Relaxed structures from a DFT study of the Σ3 (112)[1-10] symmetric tilt grain boundary in CsCl-type RuAl

They can include metastable forms and reference structures, such as a clean host or a free molecule. Learned potentials proposed many of the starting structures, and made any amorphous part.

One form of the boundary (RuAl), relaxed in r2SCAN:
{"group": "Pmmn", "origin": 2, "cell": {"a": 4.219, "b": 27.069, "c": 5.167}, "sites": [["Al", "2b", 0.25, 0.75, 0.8156], ["Al", "4e", 0.25, 0.022, 0.8364], ["Al", "4e", 0.25, 0.1116, 0.1695], ["Al", "4e", 0.25, 0.1997, 0.4978], ["Al", "4e", 0.25, 0.5682, 0.5028], ["Al", "4e", 0.25, 0.657, 0.1743], ["Ru", "2b", 0.25, 0.75, 0.3193], ["Ru", "4e", 0.25, 0.0221, 0.3362], ["Ru", "4e", 0.25, 0.1119, 0.6683], ["Ru", "4e", 0.25, 0.2036, 0.9939], ["Ru", "4e", 0.25, 0.5678, 0.0014], ["Ru", "4e", 0.25, 0.6593, 0.6754]]}

The boundary's supercell (88 Al and 88 Ru atoms), relaxed in r2SCAN:
176
Lattice="8.4373 5.1668 0 -8.4373 5.1668 0 0 0 27.0687" pbc="T T T"
Ru -1.054 1.735 0.249
Al -5.273 4.319 0.25
Al 3.164 4.32 0.25
Ru -5.273 6.902 0.25
Ru -1.054 6.902 0.249
Ru 3.165 6.902 0.249
Al -1.054 9.487 0.25
Al -1.054 4.32 0.25
Al 1.054 0.844 1.446
Ru -3.164 3.429 1.446
Ru 1.055 3.429 1.447
Ru 5.274 3.429 1.447
Al -3.163 6.011 1.446
Al 1.055 6.01 1.446
Al 5.274 6.01 1.446
Ru 1.055 8.595 1.447
Al -1.054 2.593 2.694
Al 3.165 2.594 2.694
Ru -5.273 5.17 2.684
Ru -1.054 5.169 2.685
Ru 3.164 5.17 2.684
Ru 7.383 5.169 2.685
Al -1.054 7.761 2.694
Al 3.164 7.761 2.694
Ru 1.056 1.71 3.879
Al -3.164 4.287 3.869
Al 1.055 4.287 3.869
Al 5.274 4.287 3.869
Ru -3.163 6.877 3.88
Ru 1.055 6.877 3.88
Ru 5.274 6.877 3.88
Al 1.055 9.453 3.869
Al -1.054 0.896 5.097
Al -5.272 6.063 5.097
Al -1.054 6.063 5.097
Al 3.165 6.063 5.097
Ru -5.273 3.485 5.16
Ru -1.054 3.485 5.16
Ru 3.165 3.485 5.16
Ru -1.054 8.652 5.16
Al -3.164 2.593 6.253
Al 1.055 2.593 6.253
Al -3.163 7.76 6.254
Al 1.055 7.76 6.254
Ru -7.382 5.198 6.358
Ru -3.164 5.198 6.358
Ru 1.055 5.198 6.359
Ru 5.274 5.198 6.358
Ru -1.054 1.649 7.615
Al -5.273 4.215 7.615
Al -1.055 4.215 7.615
Al 3.165 4.215 7.615
Ru -5.272 6.815 7.615
Ru -1.055 6.816 7.616
Ru 3.164 6.816 7.616
Al -1.055 9.382 7.615
Ru -7.382 5.2 8.871
Ru -3.164 5.199 8.872
Ru 1.055 5.199 8.871
Ru 5.274 5.2 8.872
Al -3.164 2.595 8.977
Al 1.055 2.595 8.977
Al -3.164 7.762 8.977
Al 1.055 7.762 8.977
Al -1.054 0.898 10.133
Ru -5.273 3.487 10.07
Ru -1.054 3.487 10.07
Ru 3.164 3.487 10.07
Al -5.273 6.065 10.133
Al -1.055 6.065 10.134
Al 3.164 6.065 10.134
Ru -1.055 8.654 10.07
Ru 1.055 1.713 11.351
Al -3.164 4.29 11.361
Al 1.055 4.289 11.361
Al 5.273 4.289 11.361
Ru -3.164 6.879 11.351
Ru 1.054 6.879 11.351
Ru 5.273 6.88 11.35
Al 1.055 9.456 11.361
Al -1.055 2.596 12.536
Al 3.164 2.596 12.536
Ru -5.273 5.172 12.546
Ru -1.055 5.172 12.546
Ru 3.164 5.172 12.546
Ru 7.382 5.172 12.546
Al -1.055 7.762 12.537
Al 3.164 7.763 12.536
Al 1.054 0.846 13.784
Ru -3.165 3.432 13.784
Ru 1.054 3.432 13.784
Ru 5.273 3.432 13.784
Al -3.164 6.014 13.784
Al 1.054 6.013 13.785
Al 5.273 6.014 13.784
Ru 1.054 8.598 13.783
Ru -1.055 1.738 14.981
Al -5.274 4.323 14.981
Al -1.055 4.323 14.981
Al 3.163 4.323 14.981
Ru -5.274 6.905 14.981
Ru -1.055 6.905 14.981
Ru 3.164 6.905 14.981
Al -1.054 9.49 14.98
Al -3.164 2.573 16.229
Al 1.054 2.573 16.229
Ru -7.383 5.164 16.219
Ru -3.164 5.164 16.219
Ru 1.054 5.164 16.219
Ru 5.273 5.164 16.219
Al -3.165 7.74 16.229
Al 1.054 7.74 16.228
Al -1.055 0.88 17.404
Ru -5.274 3.456 17.414
Ru -1.055 3.457 17.414
Ru 3.163 3.456 17.414
Al -5.274 6.046 17.404
Al -1.055 6.047 17.404
Al 3.164 6.046 17.403
Ru -1.056 8.623 17.414
Al -3.165 4.271 18.631
Al 1.054 4.271 18.631
Al 5.272 4.271 18.631
Al 1.054 9.437 18.631
Ru 1.054 1.681 18.694
Ru -3.165 6.848 18.695
Ru 1.054 6.848 18.694
Ru 5.273 6.848 18.695
Al -1.055 2.574 19.788
Al 3.163 2.574 19.788
Al -1.055 7.741 19.787
Al 3.164 7.74 19.788
Ru -5.274 5.136 19.892
Ru -1.055 5.136 19.893
Ru 3.164 5.136 19.892
Ru 7.382 5.136 19.893
Al 1.055 0.951 21.149
Ru -3.164 3.518 21.15
Ru 1.055 3.518 21.15
Ru 5.272 3.518 21.149
Al -3.165 6.118 21.149
Al 1.055 6.118 21.149
Al 5.273 6.118 21.149
Ru 1.054 8.685 21.149
Ru -5.274 5.134 22.406
Ru -1.055 5.134 22.406
Ru 3.164 5.134 22.406
Ru 7.382 5.134 22.406
Al -1.055 2.572 22.511
Al 3.164 2.572 22.511
Al -1.055 7.739 22.511
Al 3.164 7.739 22.511
Ru 1.055 1.679 23.605
Ru -3.164 6.846 23.604
Ru 1.054 6.846 23.605
Ru 5.273 6.846 23.605
Al -3.164 4.269 23.668
Al 1.055 4.269 23.668
Al 5.273 4.269 23.668
Al 1.054 9.435 23.668
Al -1.055 0.877 24.895
Ru -5.273 3.454 24.885
Ru -1.054 3.454 24.885
Ru 3.164 3.454 24.885
Al -5.273 6.044 24.895
Al -1.055 6.044 24.895
Al 3.164 6.044 24.895
Ru -1.055 8.621 24.885
Al -3.164 2.571 26.07
Al 1.055 2.571 26.071
Ru -7.382 5.162 26.08
Ru -3.164 5.162 26.08
Ru 1.055 5.162 26.08
Ru 5.273 5.162 26.08
Al -3.164 7.738 26.071
Al 1.055 7.738 26.071

The cleaved cell (22 Al and 22 Ru atoms, net moment 2.8 μB), relaxed in r2SCAN:
44
Lattice="4.2186 0 0 0 5.1668 0 0 0 40.0687" pbc="T T F"
Al 1.055 2.483 7.264
Ru 1.055 5.088 7.292
Ru 3.165 3.547 8.288
Al 3.165 0.949 8.412
Ru 1.055 1.721 9.629
Al 1.055 4.293 9.666
Ru 3.165 0.022 10.827
Al 3.165 2.618 10.787
Al 1.055 0.851 12.064
Ru 1.055 3.432 12.053
Ru 3.165 1.734 13.241
Al 3.165 4.32 13.254
Al 1.055 2.561 14.501
Ru 1.055 5.151 14.496
Al 3.165 0.879 15.671
Ru 3.165 3.454 15.684
Al 1.055 4.266 16.909
Ru 1.055 1.68 16.97
Al 3.165 2.571 18.064
Ru 3.165 5.136 18.164
Al 1.055 0.956 19.429
Ru 1.055 3.522 19.421
Ru 3.165 5.139 20.68
Al 3.165 2.576 20.784
Ru 1.055 1.692 21.885
Al 1.055 4.279 21.937
Al 3.165 0.88 23.164
Ru 3.165 3.461 23.16
Ru 1.055 0.004 24.357
Al 1.055 2.583 24.354
Ru 3.165 1.735 25.588
Al 3.165 4.319 25.588
Al 1.055 0.86 26.794
Ru 1.055 3.443 26.81
Ru 3.165 0.003 28.018
Al 3.165 2.592 28.015
Ru 1.055 1.74 29.228
Al 1.055 4.335 29.272
Al 3.165 0.861 30.403
Ru 3.165 3.456 30.44
Al 1.055 2.673 31.646
Ru 1.055 0.107 31.777
Ru 3.165 1.65 32.776
Al 3.165 4.211 32.805
